Relaxed surfaces of CrMn2O6 (P42/mnm)

Miller indices refer to the conventional cell with roughly a = 4.4 Å, c = 8.6 Å. A slab's termination, or an adsorbate's site, needn't be the most stable one. Unless it was free, the lattice is the bulk crystal's, which may come from another functional.

A (110) slab (16 Cr, 32 Mn and 96 O atoms), relaxed in r2SCAN:
144
Lattice="6.2089 0 0 0 17.2348 0 0 0 26.0442" pbc="T T F"
O 3.104 1.438 7.13
O 3.104 4.294 7.145
O 3.104 10.056 7.13
O 3.104 12.911 7.145
O 3.104 7.246 7.17
O 3.104 15.863 7.17
O 1.169 0.047 8.095
Cr 3.104 0.026 8.084
O 5.04 0.047 8.095
Cr 3.104 8.644 8.084
O 1.169 8.665 8.095
O 5.04 8.665 8.095
O 1.202 5.705 8.196
O 5.007 5.705 8.196
O 1.202 14.323 8.196
O 5.007 14.323 8.196
O 1.19 2.888 8.254
Mn 3.104 2.903 8.28
O 5.018 2.888 8.254
Mn 3.104 5.693 8.302
Mn 0 7.186 8.339
O 1.19 11.505 8.254
Mn 3.104 11.52 8.28
O 5.018 11.505 8.254
Mn 3.104 14.31 8.302
Mn 0 15.803 8.339
Mn 0 1.438 8.453
Mn 0 10.056 8.453
Cr 0 4.323 8.555
Cr 0 12.94 8.555
O 3.104 1.367 9.517
O 3.104 7.194 9.536
O 3.104 9.984 9.517
O 3.104 15.812 9.536
O 3.104 4.309 9.558
O 3.104 12.927 9.558
O 0 1.436 10.248
O 0 10.053 10.248
O 0 4.32 10.279
O 0 7.163 10.319
O 0 12.937 10.279
O 0 15.781 10.319
Mn 3.104 1.427 11.374
O 1.875 2.847 11.427
O 4.334 2.847 11.427
Mn 3.104 7.177 11.369
O 1.879 8.613 11.444
O 4.33 8.613 11.444
Mn 3.104 10.044 11.374
O 1.875 11.464 11.427
O 4.334 11.464 11.427
Mn 3.104 15.794 11.369
O 1.879 17.231 11.444
O 4.33 17.231 11.444
Mn 0 2.838 11.532
Cr 3.104 4.313 11.452
O 1.878 5.747 11.452
O 4.331 5.747 11.452
Mn 0 5.807 11.525
Cr 0 8.603 11.522
Mn 0 11.455 11.532
Cr 3.104 12.93 11.452
Mn 0 14.425 11.525
O 1.878 14.365 11.452
O 4.331 14.365 11.452
Cr 0 17.22 11.522
O 0 1.435 12.733
O 0 4.291 12.722
O 0 7.177 12.749
O 0 10.053 12.733
O 0 12.909 12.722
O 0 15.795 12.749
O 3.104 1.435 13.312
O 3.104 4.291 13.323
O 3.104 7.177 13.295
O 3.104 10.053 13.312
O 3.104 12.909 13.323
O 3.104 15.795 13.295
Mn 3.104 2.838 14.512
Mn 3.104 5.807 14.52
Cr 3.104 8.603 14.522
Mn 3.104 11.455 14.512
Mn 3.104 14.425 14.52
Cr 3.104 17.22 14.522
O 1.23 2.847 14.617
O 4.979 2.847 14.617
Cr 0 4.313 14.592
O 1.227 5.747 14.592
O 4.982 5.747 14.592
O 1.226 8.613 14.601
O 4.983 8.613 14.601
O 1.23 11.464 14.617
O 4.979 11.464 14.617
Cr 0 12.93 14.592
O 1.227 14.365 14.592
O 4.982 14.365 14.592
O 1.226 17.231 14.601
O 4.983 17.231 14.601
Mn 0 1.427 14.671
Mn 0 7.177 14.675
Mn 0 10.044 14.671
Mn 0 15.794 14.675
O 3.104 7.163 15.725
O 3.104 15.781 15.725
O 3.104 1.436 15.796
O 3.104 4.32 15.765
O 3.104 10.053 15.796
O 3.104 12.937 15.765
O 0 1.367 16.528
O 0 4.309 16.487
O 0 7.194 16.508
O 0 9.984 16.528
O 0 12.927 16.487
O 0 15.812 16.508
Cr 3.104 4.323 17.49
Cr 3.104 12.94 17.49
Mn 3.104 1.438 17.591
Mn 3.104 10.056 17.591
Mn 0 5.693 17.742
Mn 3.104 7.186 17.705
Mn 0 14.31 17.742
Mn 3.104 15.803 17.705
Mn 0 2.903 17.764
O 1.914 2.888 17.79
O 4.295 2.888 17.79
O 1.903 5.705 17.848
O 4.306 5.705 17.848
Mn 0 11.52 17.764
O 1.914 11.505 17.79
O 4.295 11.505 17.79
O 1.903 14.323 17.848
O 4.306 14.323 17.848
O 1.935 0.047 17.95
O 4.273 0.047 17.95
O 1.935 8.665 17.95
O 4.273 8.665 17.95
Cr 0 0.026 17.96
Cr 0 8.644 17.96
O 0 1.438 18.914
O 0 4.294 18.899
O 0 7.246 18.874
O 0 10.056 18.914
O 0 12.911 18.899
O 0 15.863 18.874

A (100) slab (12 Cr, 24 Mn and 72 O atoms), relaxed in r2SCAN:
108
Lattice="8.7807 0 0 -4.3903 8.6174 0 0 0 26.9889" pbc="T T F"
O 0.763 1.484 7.12
O 5.153 1.484 7.12
O 0.696 4.324 7.122
O 5.087 4.324 7.122
O 0.572 7.25 7.064
O 4.963 7.25 7.064
Cr 0.178 0.042 7.974
Cr 4.569 0.042 7.974
Mn 0.095 2.894 8.044
Mn 4.485 2.894 8.044
Mn 0.032 5.748 8.058
Mn 4.423 5.748 8.058
O 3.407 1.399 8.695
O 7.797 1.399 8.695
O -0.959 4.306 8.799
O 3.432 4.306 8.799
O -0.962 7.195 8.799
O 3.428 7.195 8.799
O 1.302 5.765 9.349
O 5.692 5.765 9.349
O 1.293 0 9.391
O 5.684 0 9.391
O 1.291 2.857 9.368
O 5.682 2.857 9.368
Mn 2.257 1.435 10.172
Mn 6.647 1.435 10.172
Cr -2.169 4.321 10.204
Cr 2.221 4.321 10.204
Mn -2.149 7.177 10.187
Mn 2.242 7.177 10.187
O 3.121 0.007 11.02
O 7.512 0.007 11.02
O -1.252 2.847 11.005
O 3.138 2.847 11.005
O -1.274 5.743 11.026
O 3.116 5.743 11.026
O 0.938 1.443 11.557
O 5.328 1.443 11.557
O 0.909 4.31 11.558
O 5.299 4.31 11.558
O -3.474 7.162 11.563
O 0.916 7.162 11.563
Cr 0.046 0.008 12.397
Cr 4.436 0.008 12.397
Mn 0.037 2.857 12.392
Mn 4.428 2.857 12.392
Mn 0.032 5.76 12.401
Mn 4.423 5.76 12.401
O 3.531 1.438 13.234
O 7.921 1.438 13.234
O -0.858 4.303 13.233
O 3.532 4.303 13.233
O -0.864 7.169 13.239
O 3.526 7.169 13.239
O 1.331 2.86 13.75
O 5.721 2.86 13.75
O 1.336 5.746 13.755
O 5.726 5.746 13.755
O -3.053 8.612 13.756
O 1.337 8.612 13.756
Mn 2.228 1.451 14.588
Mn 6.618 1.451 14.588
Cr -2.149 4.317 14.592
Cr 2.241 4.317 14.592
Mn -2.158 7.165 14.596
Mn 2.232 7.165 14.596
O 3.104 0.001 15.431
O 7.495 0.001 15.431
O -1.279 2.854 15.426
O 3.111 2.854 15.426
O -1.257 5.751 15.431
O 3.133 5.751 15.431
O 0.921 1.434 15.963
O 5.311 1.434 15.963
O 0.926 4.316 15.968
O 5.317 4.316 15.968
O -3.447 7.156 15.983
O 0.943 7.156 15.983
Cr 0.026 0.012 16.784
Cr 4.417 0.012 16.784
Mn 0.046 2.868 16.802
Mn 4.437 2.868 16.802
Mn 0.061 5.744 16.817
Mn 4.452 5.744 16.817
O 3.497 1.456 17.64
O 7.888 1.456 17.64
O -0.902 4.309 17.598
O 3.489 4.309 17.598
O -0.904 7.166 17.621
O 3.486 7.166 17.621
O 1.233 2.886 18.19
O 5.623 2.886 18.19
O -3.154 8.615 18.19
O 1.236 8.615 18.19
O 1.212 5.708 18.294
O 5.602 5.708 18.294
Mn 2.228 1.439 18.931
Mn 6.618 1.439 18.931
Mn -2.1 7.203 18.945
Mn 2.29 7.203 18.945
Cr -2.017 4.35 19.015
Cr 2.373 4.35 19.015
O 2.891 0.015 19.866
O 7.282 0.015 19.866
O 2.768 2.941 19.925
O 7.158 2.941 19.925
O -1.432 5.793 19.869
O 2.958 5.793 19.869

A (101) slab (12 Cr, 24 Mn and 72 O atoms), relaxed in r2SCAN with the first 36 atoms held:
108
Lattice="8.7807 0 0 0 9.6713 0 0 0 24.9421" pbc="T T F"
O 1.333 3.088 11.052
O 5.723 3.088 11.052
O 0.862 7.923 11.052
O 5.253 7.923 11.052
Mn 2.195 1.41 11.165
Mn 6.586 1.41 11.165
Mn 0 6.245 11.165
Mn 4.39 6.245 11.165
O 3.525 4.584 11.289
O 7.915 4.584 11.289
O 3.061 9.42 11.289
O 7.451 9.42 11.289
O 0.867 0.802 12.346
O 5.257 0.802 12.346
O 1.329 5.637 12.346
O 5.719 5.637 12.346
Mn 2.195 3.987 12.478
Mn 6.586 3.987 12.478
Mn 0 8.822 12.478
Mn 4.39 8.822 12.478
O 3.057 2.305 12.588
O 7.448 2.305 12.588
O 3.528 7.141 12.588
O 7.918 7.141 12.588
O 0.865 3.377 13.659
O 5.256 3.377 13.659
O 1.33 8.212 13.659
O 5.72 8.212 13.659
Cr 0 1.706 13.78
Cr 4.39 1.706 13.78
Cr 2.195 6.542 13.78
Cr 6.586 6.542 13.78
O 3.524 0.015 13.89
O 7.914 0.015 13.89
O 3.062 4.851 13.89
O 7.452 4.851 13.89
O 0.704 0.169 7.108
O 5.095 0.169 7.108
O 1.491 5.005 7.108
O 5.881 5.005 7.108
O 3.229 2.027 7.182
O 7.62 2.027 7.182
O 3.356 6.862 7.182
O 7.746 6.862 7.182
Mn 2.262 3.397 7.511
Mn 6.652 3.397 7.511
Mn 4.324 8.233 7.511
Mn 8.714 8.233 7.511
Mn 4.357 1.157 8.43
Mn 8.748 1.157 8.43
Mn 2.228 5.993 8.43
Mn 6.619 5.993 8.43
O 0.919 2.791 8.462
O 5.309 2.791 8.462
O 1.277 7.627 8.462
O 5.667 7.627 8.462
O 3.212 4.402 8.623
O 7.602 4.402 8.623
O 3.374 9.238 8.623
O 7.764 9.238 8.623
O 1.284 0.523 9.759
O 5.675 0.523 9.759
O 0.911 5.359 9.759
O 5.301 5.359 9.759
O 3.477 2.062 9.937
O 7.867 2.062 9.938
Cr 0.043 3.702 9.916
Cr 4.433 3.702 9.916
O 3.109 6.897 9.937
O 7.499 6.897 9.938
Cr 2.152 8.538 9.916
Cr 6.543 8.538 9.916
O 1.234 1.04 14.985
O 5.624 1.041 14.985
Mn 4.375 4.279 15.045
Mn 8.765 4.279 15.046
O 0.961 5.877 14.985
O 5.352 5.876 14.985
Mn 2.211 9.115 15.045
Mn 6.601 9.115 15.046
O 3.518 2.644 15.271
O 7.909 2.644 15.271
O 3.067 7.479 15.271
O 7.457 7.48 15.271
Mn 2.171 2.05 16.399
Mn 6.561 2.051 16.399
O 1.262 3.696 16.437
O 5.651 3.697 16.438
Mn 0.024 6.886 16.399
Mn 4.415 6.885 16.399
O 0.935 8.532 16.438
O 5.324 8.532 16.437
O 3.094 0.372 16.505
O 7.484 0.373 16.507
O 3.492 5.208 16.505
O 7.883 5.208 16.507
Cr 0.108 0.023 17.534
Cr 4.497 0.022 17.534
Cr 2.089 4.858 17.534
Cr 6.478 4.859 17.534
O 1.043 1.384 17.793
O 5.432 1.382 17.792
O 1.153 6.218 17.792
O 5.543 6.219 17.793
O 2.57 4.059 18.785
O 6.958 4.06 18.785
O 4.016 8.895 18.785
O 8.408 8.896 18.785
